Relaxed structures from a DFT study of these cases:
- bis(ethylcyclopentadienyl)ruthenium adsorbed on a full inhibitor layer of 1,2-ethanedithiol (bound by ethanedithiol → C2H5S2* + ½ H2; 3.2 per nm²) on bare Ru(0001)
- the reaction Ru(EtCp)2 → C14H17Ru* + H* (by C-H scission; Ru(EtCp)2 = bis(ethylcyclopentadienyl)ruthenium) at a full inhibitor layer of 1,2-ethanedithiol (bound by ethanedithiol → C2H5S2* + ½ H2; 3.2 per nm²) on bare Ru(0001)
- the reaction [C2H4S2]H* + Ru(EtCp)2 → [C2H4S2]Ru(EtCp)* + EtCpH (Ru(EtCp)2 = bis(ethylcyclopentadienyl)ruthenium) at a full inhibitor layer of 1,2-ethanedithiol (bound by ethanedithiol → C2H5S2* + ½ H2; 3.2 per nm²) on bare Ru(0001)
- bis(ethylcyclopentadienyl)ruthenium adsorbed on a full inhibitor layer of 1,2-ethanedithiol (bound by ethanedithiol → C2H5S2* + ½ H2; 3.2 per nm²), less one molecule per cell, on bare Ru(0001)
- the reaction Ru(EtCp)2 → C14H17Ru* + H* (by C-H scission; Ru(EtCp)2 = bis(ethylcyclopentadienyl)ruthenium) at a full inhibitor layer of 1,2-ethanedithiol (bound by ethanedithiol → C2H5S2* + ½ H2; 3.2 per nm²), less one molecule per cell, on bare Ru(0001)

They can include metastable forms and reference structures, such as a clean host or a free molecule. Learned potentials proposed many of the starting structures, and made any amorphous part.

A slab (C24H43Ru101S10), relaxed in r2SCAN+rVV10 with the first 50 atoms held:
178
Lattice="13.485 0 0 -6.7425 11.6784 0 0 0 30" pbc="T T F"
Ru 0 1.557 6
Ru 2.697 1.557 6
Ru 5.394 1.557 6
Ru 8.091 1.557 6
Ru 10.788 1.557 6
Ru -1.349 3.893 6
Ru 1.348 3.893 6
Ru 4.045 3.893 6
Ru 6.742 3.893 6
Ru 9.439 3.893 6
Ru -2.697 6.229 6
Ru 0 6.229 6
Ru 2.697 6.229 6
Ru 5.394 6.229 6
Ru 8.091 6.229 6
Ru -4.046 8.564 6
Ru -1.349 8.564 6
Ru 1.348 8.564 6
Ru 4.045 8.564 6
Ru 6.742 8.564 6
Ru -5.394 10.9 6
Ru -2.697 10.9 6
Ru 0 10.9 6
Ru 2.697 10.9 6
Ru 5.394 10.9 6
Ru 1.348 0.779 8.126
Ru 4.045 0.779 8.126
Ru 6.742 0.779 8.126
Ru 9.439 0.779 8.126
Ru 12.136 0.779 8.126
Ru 0 3.114 8.126
Ru 2.697 3.114 8.126
Ru 5.394 3.114 8.126
Ru 8.091 3.114 8.126
Ru 10.788 3.114 8.126
Ru -1.349 5.45 8.126
Ru 1.348 5.45 8.126
Ru 4.045 5.45 8.126
Ru 6.742 5.45 8.126
Ru 9.439 5.45 8.126
Ru -2.697 7.786 8.126
Ru 0 7.786 8.126
Ru 2.697 7.786 8.126
Ru 5.394 7.786 8.126
Ru 8.091 7.786 8.126
Ru -4.046 10.121 8.126
Ru -1.349 10.121 8.126
Ru 1.348 10.121 8.126
Ru 4.045 10.121 8.126
Ru 6.742 10.121 8.126
Ru 10.786 1.546 10.234
Ru 0.003 1.556 10.247
Ru 2.687 1.558 10.236
Ru 5.395 1.555 10.238
Ru 8.095 1.557 10.247
Ru -1.355 3.891 10.247
Ru 1.34 3.901 10.244
Ru 9.425 3.889 10.246
Ru -2.703 6.236 10.243
Ru 0.003 6.222 10.244
Ru 2.699 6.217 10.228
Ru -1.352 8.556 10.225
Ru 1.35 8.563 10.24
Ru 4.044 8.556 10.245
Ru 6.746 8.563 10.234
Ru -2.695 10.903 10.245
Ru 4.057 3.888 10.256
Ru 6.743 3.886 10.257
Ru 5.395 6.222 10.254
Ru 8.08 6.231 10.254
Ru -4.047 8.554 10.254
Ru -5.397 10.9 10.259
Ru 0.002 10.906 10.252
Ru 2.692 10.912 10.251
Ru 5.403 10.902 10.257
Ru 1.356 0.748 12.34
Ru 4.076 0.796 12.308
Ru 6.753 0.785 12.332
Ru 9.445 0.812 12.346
Ru 12.143 0.778 12.317
Ru 0.01 3.134 12.319
Ru 2.676 3.121 12.324
Ru 5.407 3.123 12.307
Ru 8.091 3.126 12.281
Ru 10.779 3.121 12.289
Ru -1.354 5.447 12.327
Ru 4.051 5.435 12.32
Ru 1.354 5.469 12.321
Ru 9.446 5.453 12.321
Ru -2.681 7.811 12.317
Ru -0.004 7.786 12.296
Ru 2.695 7.784 12.289
Ru 5.413 7.788 12.3
Ru 8.095 7.778 12.318
Ru -4.03 10.131 12.316
Ru -1.335 10.129 12.291
Ru 1.359 10.138 12.327
Ru 4.029 10.119 12.321
Ru 6.723 10.136 12.319
Ru 6.745 5.416 12.375
S 5.385 1.36 14.147
S 10.845 1.435 14.109
S 2.709 6.145 14.068
S -1.309 8.487 14.068
S 6.745 8.484 14.057
S 1.251 3.142 14.23
S -2.741 5.478 14.217
S 2.661 10.04 14.218
S -4.493 11.358 14.231
S 6.939 5.17 14.718
H 6.107 4.144 15.03
H 2.651 8.947 15.043
H 1.093 2.094 15.1
H 10.689 4.421 15.071
H -5.441 10.815 15.064
H -1.635 10.908 15.247
H 0.253 5.037 15.323
H 4.966 6.447 15.271
H -3.78 7.356 15.257
H 8.543 0.252 15.433
C 4.768 0.235 15.508
C 10.69 0.375 15.643
C 1.123 4.427 15.578
C -2.914 6.762 15.558
C 2.66 11.28 15.609
H 4.825 11.4 15.648
C 3.275 0.302 15.687
C 2.369 5.26 15.691
C 5.959 6.384 15.722
C -1.693 7.63 15.694
C 6.598 7.748 15.763
H 2.948 1.329 15.875
H 3.254 4.654 15.904
H -0.798 7.067 15.964
H 7.601 7.731 16.198
H 5.968 8.436 16.334
H 5.258 0.566 16.429
H 9.105 2.84 16.387
H -1.86 8.423 16.429
H 10.719 1.046 16.503
H 0.933 3.86 16.494
H 2.26 6.033 16.457
H -3.131 6.2 16.472
H 2.507 10.694 16.521
H -3.787 11.345 16.519
H -1.704 3.118 16.569
H 5.898 5.962 16.73
C 9.634 3.397 17.147
C 11.054 3.553 17.243
H -0.247 1.646 17.728
H 6.53 11.584 17.991
H -0.483 5.708 18.084
C 9.044 4.151 18.203
H 1.229 0.864 18.32
C 0.139 0.863 18.384
H 7.986 4.237 18.402
C -2.136 4.406 18.356
H 4.149 11.489 18.374
H -0.054 4.081 18.564
C -0.774 4.884 18.751
C 10.094 4.769 18.949
Ru 10.335 2.606 19.065
C 10.691 0.455 19.217
H 8.459 0.379 19.375
C 9.4 0.75 19.75
C -0.321 1.084 19.821
H 9.964 5.401 19.814
C 11.677 1.149 19.989
H 0.113 2.01 20.212
C -0.667 5.346 20.198
H 0.356 5.637 20.438
H -1.309 6.208 20.388
H 0.07 0.277 20.453
C 9.576 1.626 20.863
H -0.97 4.548 20.878
C 10.976 1.868 21.01
H 8.791 2.034 21.481
H 11.435 2.485 21.768

A slab (C24H43Ru101S10), relaxed in r2SCAN+rVV10 with the first 50 atoms held:
178
Lattice="13.485 0 0 -6.7425 11.6784 0 0 0 30" pbc="T T F"
Ru 0 1.557 6
Ru 2.697 1.557 6
Ru 5.394 1.557 6
Ru 8.091 1.557 6
Ru 10.788 1.557 6
Ru -1.349 3.893 6
Ru 1.348 3.893 6
Ru 4.045 3.893 6
Ru 6.742 3.893 6
Ru 9.439 3.893 6
Ru -2.697 6.229 6
Ru 0 6.229 6
Ru 2.697 6.229 6
Ru 5.394 6.229 6
Ru 8.091 6.229 6
Ru -4.046 8.564 6
Ru -1.349 8.564 6
Ru 1.348 8.564 6
Ru 4.045 8.564 6
Ru 6.742 8.564 6
Ru -5.394 10.9 6
Ru -2.697 10.9 6
Ru 0 10.9 6
Ru 2.697 10.9 6
Ru 5.394 10.9 6
Ru 1.348 0.779 8.126
Ru 4.045 0.779 8.126
Ru 6.742 0.779 8.126
Ru 9.439 0.779 8.126
Ru 12.136 0.779 8.126
Ru 0 3.114 8.126
Ru 2.697 3.114 8.126
Ru 5.394 3.114 8.126
Ru 8.091 3.114 8.126
Ru 10.788 3.114 8.126
Ru -1.349 5.45 8.126
Ru 1.348 5.45 8.126
Ru 4.045 5.45 8.126
Ru 6.742 5.45 8.126
Ru 9.439 5.45 8.126
Ru -2.697 7.786 8.126
Ru 0 7.786 8.126
Ru 2.697 7.786 8.126
Ru 5.394 7.786 8.126
Ru 8.091 7.786 8.126
Ru -4.046 10.121 8.126
Ru -1.349 10.121 8.126
Ru 1.348 10.121 8.126
Ru 4.045 10.121 8.126
Ru 6.742 10.121 8.126
Ru 10.786 1.546 10.234
Ru 0.003 1.556 10.248
Ru 2.687 1.558 10.235
Ru 5.395 1.556 10.238
Ru 8.095 1.557 10.246
Ru -1.354 3.891 10.247
Ru 1.34 3.901 10.244
Ru 9.426 3.89 10.247
Ru -2.703 6.235 10.245
Ru 0.004 6.222 10.242
Ru 2.699 6.217 10.228
Ru -1.352 8.556 10.224
Ru 1.35 8.563 10.239
Ru 4.044 8.556 10.245
Ru 6.746 8.562 10.234
Ru -2.696 10.903 10.244
Ru 4.057 3.888 10.255
Ru 6.743 3.885 10.258
Ru 5.396 6.222 10.254
Ru 8.082 6.23 10.257
Ru -4.047 8.554 10.253
Ru -5.397 10.9 10.259
Ru 0.001 10.906 10.251
Ru 2.692 10.912 10.25
Ru 5.403 10.902 10.257
Ru 1.355 0.748 12.341
Ru 4.076 0.797 12.307
Ru 6.753 0.785 12.331
Ru 9.444 0.812 12.344
Ru 12.143 0.778 12.317
Ru 0.01 3.134 12.32
Ru 2.676 3.121 12.324
Ru 5.407 3.123 12.307
Ru 8.09 3.125 12.281
Ru 10.78 3.119 12.289
Ru -1.351 5.447 12.327
Ru 4.052 5.435 12.32
Ru 1.355 5.469 12.32
Ru 9.449 5.452 12.329
Ru -2.685 7.809 12.316
Ru -0.005 7.787 12.294
Ru 2.695 7.784 12.288
Ru 5.413 7.787 12.3
Ru 8.096 7.778 12.319
Ru -4.031 10.132 12.315
Ru -1.336 10.13 12.29
Ru 1.359 10.138 12.325
Ru 4.029 10.119 12.321
Ru 6.723 10.135 12.32
Ru 6.745 5.415 12.375
S 5.383 1.357 14.148
S 10.842 1.436 14.107
S 2.711 6.146 14.067
S -1.315 8.492 14.058
S 6.744 8.483 14.057
S 1.253 3.143 14.232
S -2.721 5.465 14.225
S 2.659 10.038 14.215
S -4.496 11.357 14.232
S 6.941 5.167 14.72
H 6.111 4.142 15.034
H 2.646 8.947 15.042
H 1.093 2.095 15.103
H 10.743 4.402 15.075
H -5.444 10.813 15.064
H -1.639 10.905 15.249
H 0.261 5.042 15.321
H 4.97 6.445 15.278
H -3.753 7.321 15.317
H 8.529 0.248 15.426
C 4.765 0.233 15.509
C 10.675 0.382 15.642
C 1.128 4.431 15.58
C -2.865 6.741 15.58
C 2.649 11.28 15.603
C 3.271 0.301 15.687
C 2.377 5.261 15.69
C 5.964 6.382 15.725
C -1.656 7.629 15.683
H 4.813 11.412 15.66
C 6.603 7.747 15.764
H 2.946 1.328 15.875
H 3.26 4.651 15.897
H -0.746 7.08 15.925
H 7.607 7.73 16.194
H 5.975 8.435 16.338
H 5.255 0.565 16.43
H 9.247 3.002 16.406
H -1.812 8.413 16.43
H 10.692 1.057 16.499
H 0.934 3.869 16.5
H 2.275 6.034 16.457
H -3.037 6.169 16.498
H 2.497 10.691 16.514
H -3.79 11.345 16.519
H -1.558 3.062 16.724
H 5.906 5.961 16.734
C 9.779 3.457 17.231
C 11.201 3.495 17.401
H -0.039 5.951 17.635
H -0.228 1.383 17.891
H 6.457 11.312 18.085
C 9.191 4.157 18.327
H 4.062 11.367 18.258
C 0.077 0.558 18.54
H 8.133 4.301 18.489
H 1.168 0.513 18.552
C -1.985 4.208 18.609
C -0.129 5.903 18.721
H 0.078 3.755 18.841
H -0.823 6.687 19.031
H 8.326 0.32 19.101
C 10.565 0.283 19.125
Ru 10.322 2.456 19.099
C -0.631 4.527 19.158
C 10.246 4.619 19.174
H 0.85 6.122 19.153
C 9.251 0.613 19.575
C 13.01 0.744 19.95
C 11.52 0.877 20.014
H 10.127 5.172 20.095
H -0.67 4.48 20.251
H -0.027 1.63 20.411
H 6.573 11.571 20.571
C 9.379 1.411 20.753
C 10.775 1.571 21.023
H 8.568 1.828 21.331
H 11.203 2.129 21.843

A slab (C10H25Ru100S10), relaxed in r2SCAN+rVV10 with the first 50 atoms held:
145
Lattice="13.485 0 0 -6.7425 11.6784 0 0 0 25" pbc="T T F"
Ru 0 1.557 6
Ru 2.697 1.557 6
Ru 5.394 1.557 6
Ru 8.091 1.557 6
Ru 10.788 1.557 6
Ru -1.349 3.893 6
Ru 1.348 3.893 6
Ru 4.045 3.893 6
Ru 6.742 3.893 6
Ru 9.439 3.893 6
Ru -2.697 6.229 6
Ru 0 6.229 6
Ru 2.697 6.229 6
Ru 5.394 6.229 6
Ru 8.091 6.229 6
Ru -4.046 8.564 6
Ru -1.349 8.564 6
Ru 1.348 8.564 6
Ru 4.045 8.564 6
Ru 6.742 8.564 6
Ru -5.394 10.9 6
Ru -2.697 10.9 6
Ru 0 10.9 6
Ru 2.697 10.9 6
Ru 5.394 10.9 6
Ru 1.348 0.779 8.126
Ru 4.045 0.779 8.126
Ru 6.742 0.779 8.126
Ru 9.439 0.779 8.126
Ru 12.136 0.779 8.126
Ru 0 3.114 8.126
Ru 2.697 3.114 8.126
Ru 5.394 3.114 8.126
Ru 8.091 3.114 8.126
Ru 10.788 3.114 8.126
Ru -1.349 5.45 8.126
Ru 1.348 5.45 8.126
Ru 4.045 5.45 8.126
Ru 6.742 5.45 8.126
Ru 9.439 5.45 8.126
Ru -2.697 7.786 8.126
Ru 0 7.786 8.126
Ru 2.697 7.786 8.126
Ru 5.394 7.786 8.126
Ru 8.091 7.786 8.126
Ru -4.046 10.121 8.126
Ru -1.349 10.121 8.126
Ru 1.348 10.121 8.126
Ru 4.045 10.121 8.126
Ru 6.742 10.121 8.126
Ru 10.786 1.546 10.233
Ru 0 1.555 10.247
Ru 2.688 1.558 10.235
Ru 5.393 1.556 10.236
Ru 8.097 1.559 10.245
Ru -1.357 3.891 10.239
Ru 1.342 3.902 10.241
Ru 0.009 6.22 10.235
Ru 2.7 6.219 10.229
Ru -4.043 8.559 10.249
Ru -1.343 8.564 10.239
Ru 1.342 8.557 10.246
Ru 4.043 8.56 10.247
Ru 6.748 8.562 10.232
Ru -2.69 10.907 10.236
Ru -0.006 10.906 10.244
Ru 2.69 10.907 10.248
Ru 4.058 3.888 10.257
Ru 6.743 3.886 10.259
Ru 9.425 3.896 10.251
Ru -2.697 6.235 10.254
Ru 5.398 6.223 10.254
Ru 8.088 6.226 10.26
Ru -5.398 10.897 10.255
Ru 5.404 10.901 10.261
Ru 1.356 0.75 12.333
Ru 4.077 0.791 12.307
Ru 6.752 0.78 12.323
Ru 9.442 0.808 12.334
Ru 12.148 0.774 12.322
Ru 0.01 3.137 12.311
Ru 2.675 3.121 12.324
Ru 5.406 3.121 12.311
Ru 8.089 3.122 12.281
Ru 10.779 3.118 12.291
Ru -1.343 5.449 12.318
Ru 4.055 5.437 12.32
Ru 1.355 5.475 12.314
Ru -2.699 7.814 12.278
Ru -0.047 7.793 12.322
Ru 2.699 7.788 12.293
Ru 5.407 7.787 12.297
Ru 8.095 7.782 12.315
Ru -4.016 10.134 12.313
Ru -1.341 10.065 12.324
Ru 1.356 10.133 12.324
Ru 4.028 10.124 12.325
Ru 6.727 10.136 12.321
Ru 6.748 5.415 12.371
Ru 9.461 5.461 12.361
S 6.747 8.484 14.043
S 5.39 1.398 14.119
S 10.826 1.473 14.085
S 2.716 6.159 14.056
S 1.239 3.172 14.23
S -2.608 5.441 14.222
S 2.652 10.105 14.223
S -4.466 11.385 14.22
S -0.858 8.797 14.306
H -3.309 8.232 14.402
S 6.958 5.154 14.711
H 6.104 4.148 15.02
H 1.055 2.136 15.108
H 10.927 4.383 15.089
C -2.431 8.109 15.07
H 2.585 9.033 15.071
H -5.41 10.838 15.057
H 0.241 5.103 15.244
H 8.385 0.31 15.308
H 5.019 6.47 15.303
H -1.597 11.027 15.344
C 4.763 0.354 15.535
C 1.084 4.483 15.551
C -2.363 6.694 15.58
C 2.514 11.386 15.571
C 3.265 0.389 15.676
C 10.496 0.554 15.686
C 2.335 5.308 15.685
C 6.022 6.388 15.729
C 6.69 7.739 15.749
H 2.913 1.413 15.82
H 3.21 4.704 15.934
H -2.619 8.791 15.906
H 4.649 11.641 15.886
H -1.402 6.464 16.046
H 7.721 7.697 16.112
H -3.169 6.503 16.296
H 5.219 0.756 16.445
H 2.205 6.097 16.43
H 6.114 8.433 16.367
H 10.373 1.315 16.46
H 0.848 3.944 16.474
H 2.321 10.821 16.488
H -3.8 11.455 16.523
H 5.976 5.971 16.74

A slab (C10H25Ru100S10), relaxed in r2SCAN+rVV10 with the first 50 atoms held:
145
Lattice="13.485 0 0 -6.7425 11.6784 0 0 0 25" pbc="T T F"
Ru 0 1.557 6
Ru 2.697 1.557 6
Ru 5.394 1.557 6
Ru 8.091 1.557 6
Ru 10.788 1.557 6
Ru -1.349 3.893 6
Ru 1.348 3.893 6
Ru 4.045 3.893 6
Ru 6.742 3.893 6
Ru 9.439 3.893 6
Ru -2.697 6.229 6
Ru 0 6.229 6
Ru 2.697 6.229 6
Ru 5.394 6.229 6
Ru 8.091 6.229 6
Ru -4.046 8.564 6
Ru -1.349 8.564 6
Ru 1.348 8.564 6
Ru 4.045 8.564 6
Ru 6.742 8.564 6
Ru -5.394 10.9 6
Ru -2.697 10.9 6
Ru 0 10.9 6
Ru 2.697 10.9 6
Ru 5.394 10.9 6
Ru 1.348 0.779 8.126
Ru 4.045 0.779 8.126
Ru 6.742 0.779 8.126
Ru 9.439 0.779 8.126
Ru 12.136 0.779 8.126
Ru 0 3.114 8.126
Ru 2.697 3.114 8.126
Ru 5.394 3.114 8.126
Ru 8.091 3.114 8.126
Ru 10.788 3.114 8.126
Ru -1.349 5.45 8.126
Ru 1.348 5.45 8.126
Ru 4.045 5.45 8.126
Ru 6.742 5.45 8.126
Ru 9.439 5.45 8.126
Ru -2.697 7.786 8.126
Ru 0 7.786 8.126
Ru 2.697 7.786 8.126
Ru 5.394 7.786 8.126
Ru 8.091 7.786 8.126
Ru -4.046 10.121 8.126
Ru -1.349 10.121 8.126
Ru 1.348 10.121 8.126
Ru 4.045 10.121 8.126
Ru 6.742 10.121 8.126
Ru 10.789 1.546 10.237
Ru 2.681 1.561 10.226
Ru 5.396 1.556 10.233
Ru 8.092 1.557 10.246
Ru 1.346 3.897 10.233
Ru 9.428 3.891 10.245
Ru -2.702 6.233 10.246
Ru -0.004 6.221 10.237
Ru 2.698 6.224 10.228
Ru -1.351 8.556 10.225
Ru 1.353 8.559 10.244
Ru 6.746 8.562 10.234
Ru -2.696 10.899 10.243
Ru -0.002 1.563 10.261
Ru -1.344 3.889 10.264
Ru 4.056 3.888 10.25
Ru 6.745 3.887 10.26
Ru 5.398 6.222 10.254
Ru 8.081 6.23 10.258
Ru -4.047 8.557 10.259
Ru 4.039 8.554 10.252
Ru -5.398 10.902 10.262
Ru 0 10.905 10.253
Ru 2.691 10.908 10.251
Ru 5.402 10.903 10.263
Ru 1.358 0.772 12.341
Ru 4.065 0.803 12.298
Ru 6.751 0.779 12.33
Ru 9.437 0.809 12.334
Ru 12.142 0.774 12.33
Ru 2.696 3.109 12.26
Ru 5.397 3.12 12.315
Ru 8.096 3.126 12.278
Ru 10.777 3.119 12.291
Ru -1.348 5.446 12.332
Ru 4.043 5.429 12.321
Ru 9.444 5.449 12.328
Ru 1.359 5.451 12.285
Ru -2.684 7.81 12.319
Ru 0 7.781 12.298
Ru 2.696 7.769 12.301
Ru 5.407 7.786 12.301
Ru 8.095 7.777 12.322
Ru -4.033 10.139 12.323
Ru -1.336 10.125 12.294
Ru 1.359 10.132 12.326
Ru 4.026 10.12 12.326
Ru 6.723 10.132 12.319
Ru 0.049 3.133 12.361
Ru 6.744 5.417 12.374
S 5.378 1.394 14.125
S 10.804 1.457 14.102
S 2.657 6.013 14.103
S -1.314 8.5 14.066
S 6.737 8.482 14.055
S -2.741 5.481 14.23
S 2.649 10.064 14.227
S -4.534 11.4 14.229
S 0.475 3.02 14.662
S 6.936 5.184 14.721
H 6.123 4.144 15.028
H 10.705 4.435 15.12
H 2.619 8.99 15.075
H -5.49 10.882 15.063
H -0.738 2.768 15.237
H 0.107 5.363 15.187
H -3.837 7.362 15.196
H 8.379 0.264 15.317
H 4.938 6.43 15.256
H -1.741 11.014 15.315
C 4.679 0.36 15.52
C -2.967 6.798 15.538
C 3.181 0.473 15.641
H 2.881 4.16 15.643
C 0.742 4.585 15.616
C 2.197 5.013 15.621
C 2.509 11.342 15.579
C 10.488 0.51 15.695
H 2.853 1.515 15.695
C 5.929 6.384 15.713
C -1.779 7.707 15.701
C 6.55 7.757 15.761
H 4.646 11.598 15.88
H -0.888 7.191 16.066
H 7.54 7.757 16.223
H 5.896 8.442 16.308
H 5.148 0.722 16.44
H -2.02 8.53 16.379
H 10.37 1.261 16.48
H 2.399 5.653 16.484
H -3.201 6.257 16.46
H 2.318 10.775 16.496
H -3.914 11.619 16.53
H 0.414 4.352 16.634
H 5.865 5.961 16.72

A slab (C24H43Ru101S10), relaxed in r2SCAN+rVV10 with the first 50 atoms held:
178
Lattice="13.485 0 0 -6.7425 11.6784 0 0 0 30" pbc="T T F"
Ru 0 1.557 6
Ru 2.697 1.557 6
Ru 5.394 1.557 6
Ru 8.091 1.557 6
Ru 10.788 1.557 6
Ru -1.349 3.893 6
Ru 1.348 3.893 6
Ru 4.045 3.893 6
Ru 6.742 3.893 6
Ru 9.439 3.893 6
Ru -2.697 6.229 6
Ru 0 6.229 6
Ru 2.697 6.229 6
Ru 5.394 6.229 6
Ru 8.091 6.229 6
Ru -4.046 8.564 6
Ru -1.349 8.564 6
Ru 1.348 8.564 6
Ru 4.045 8.564 6
Ru 6.742 8.564 6
Ru -5.394 10.9 6
Ru -2.697 10.9 6
Ru 0 10.9 6
Ru 2.697 10.9 6
Ru 5.394 10.9 6
Ru 1.348 0.779 8.126
Ru 4.045 0.779 8.126
Ru 6.742 0.779 8.126
Ru 9.439 0.779 8.126
Ru 12.136 0.779 8.126
Ru 0 3.114 8.126
Ru 2.697 3.114 8.126
Ru 5.394 3.114 8.126
Ru 8.091 3.114 8.126
Ru 10.788 3.114 8.126
Ru -1.349 5.45 8.126
Ru 1.348 5.45 8.126
Ru 4.045 5.45 8.126
Ru 6.742 5.45 8.126
Ru 9.439 5.45 8.126
Ru -2.697 7.786 8.126
Ru 0 7.786 8.126
Ru 2.697 7.786 8.126
Ru 5.394 7.786 8.126
Ru 8.091 7.786 8.126
Ru -4.046 10.121 8.126
Ru -1.349 10.121 8.126
Ru 1.348 10.121 8.126
Ru 4.045 10.121 8.126
Ru 6.742 10.121 8.126
Ru 2.68 1.566 10.222
Ru 5.399 1.558 10.237
Ru -1.341 3.885 10.232
Ru 1.349 3.896 10.229
Ru 9.426 3.882 10.242
Ru -2.709 6.22 10.246
Ru 0.004 6.222 10.226
Ru 8.093 6.204 10.248
Ru 4.043 8.529 10.24
Ru 6.74 8.55 10.227
Ru -4.051 8.557 10.239
Ru -1.352 8.555 10.228
Ru 1.356 8.56 10.242
Ru -2.699 10.89 10.233
Ru 2.69 10.899 10.22
Ru 5.4 10.895 10.236
Ru 0.002 1.56 10.252
Ru 8.091 1.57 10.286
Ru 10.783 1.573 10.261
Ru 4.053 3.909 10.272
Ru 6.755 3.874 10.267
Ru 2.697 6.218 10.257
Ru 5.382 6.214 10.251
Ru -5.393 10.902 10.25
Ru 0.001 10.912 10.261
Ru 9.449 0.719 12.337
Ru 12.158 0.74 12.308
Ru 1.369 0.776 12.327
Ru 4.041 0.786 12.276
Ru 6.704 0.779 12.335
Ru 2.679 3.102 12.258
Ru 5.397 3.101 12.307
Ru 10.805 3.119 12.286
Ru -1.373 5.441 12.301
Ru 1.337 5.434 12.302
Ru 6.764 5.431 12.335
Ru 9.457 5.438 12.338
Ru -2.703 7.791 12.296
Ru -0.035 7.768 12.291
Ru 2.685 7.808 12.349
Ru 5.417 7.799 12.317
Ru 8.112 7.758 12.301
Ru -4.037 10.125 12.31
Ru -1.34 10.121 12.284
Ru 1.337 10.109 12.323
Ru 6.733 10.109 12.292
Ru 4.049 10.158 12.261
Ru 0.005 3.084 12.358
Ru 3.986 5.419 12.625
Ru 8.082 3.102 12.667
H 9.523 2.271 13.301
S -1.372 8.372 14.107
S 6.811 8.46 14.067
S 4.114 11.647 14.133
S 5.23 1.28 14.159
S -2.67 5.108 14.225
S 2.021 9.024 14.231
S -4.596 11.336 14.213
S 5.544 5.425 14.252
S 2.359 5.568 14.347
S -0.101 2.649 14.642
H 2.624 3.137 14.615
C 7.96 2.97 14.654
H 8.062 0.752 15.031
H -1.288 3.208 14.998
H 1.034 8.471 14.994
H -5.579 10.795 14.999
H 5.493 4.34 15.08
H -3.717 7.06 15.186
H 4.919 9.649 15.207
H -1.787 10.807 15.244
C 2.283 3.967 15.261
H 4.444 7.213 15.399
C 4.634 0.14 15.507
C 7.909 1.735 15.453
H 10.053 2.898 15.45
C -2.855 6.46 15.491
C 4.17 10.383 15.504
H 8.04 5.031 15.556
C 5.364 6.674 15.63
C -1.632 7.323 15.634
C 3.143 0.221 15.697
C 7.891 3.973 15.722
C 6.545 7.6 15.714
C 0.879 3.743 15.777
H -0.716 6.738 15.765
C 2.83 9.757 15.754
H 2.814 1.238 15.925
H 0.347 4.695 15.865
H 7.477 7.085 15.952
H 2.994 4.038 16.089
H 2.109 10.485 16.136
H 5.134 0.463 16.424
H -3.084 5.928 16.422
H 4.51 10.914 16.398
H 5.229 6.095 16.547
H -1.738 8.024 16.469
H 6.372 8.384 16.457
H 2.908 8.922 16.458
H -3.921 11.229 16.499
H 11.945 1.462 16.594
C 7.33 1.992 16.731
H 0.878 3.241 16.749
Ru 9.321 2.702 16.848
C 7.315 3.418 16.917
H -1.613 4.124 17.078
H 4.71 4.156 17.228
C 11.334 1.952 17.337
H 6.994 1.254 17.448
C 11.287 3.371 17.586
H 6.928 5.214 17.986
C 6.711 4.146 18.08
C 10.417 1.327 18.221
C 5.204 3.902 18.167
H 10.207 0.27 18.281
H 4.995 2.848 18.362
H 10.02 5.72 18.529
C 10.352 3.619 18.631
C 9.817 2.351 19.016
H 7.171 3.817 19.017
H 4.749 4.493 18.965
C 10.084 4.935 19.288
H 9.052 2.201 19.765
H 9.112 4.901 19.787
H -1.339 5.367 19.808
C -2.31 5.29 20.301
H -2.523 6.245 20.785
H -2.232 4.524 21.074
